Relaxed crystal structures

AgInO2 (R-3m), relaxed in HSE06+D3:
{"group": "R-3m", "cell": {"a": 3.255, "c": 18.813}, "sites": [["Ag", "3a", 0, 0, 0], ["In", "3b", 0, 0, 0.5], ["O", "6c", 0, 0, 0.1098]]}

TlInS2 (P63/mmc), relaxed in HSE06+D3:
{"group": "P6_3/mmc", "cell": {"a": 3.797, "c": 14.709}, "sites": [["Tl", "2c", "1/3", "2/3", 0.25], ["In", "2a", 0, 0, 0], ["S", "4f", "1/3", "2/3", 0.5973]]}

NaInTe2 (I4/mcm), relaxed in HSE06+D3:
{"group": "I4/mcm", "cell": {"a": 8.039, "c": 7.059}, "sites": [["Na", "4a", 0, 0, 0.25], ["In", "4b", 0, 0.5, 0.25], ["Te", "8h", 0.1903, 0.6903, 0]]}
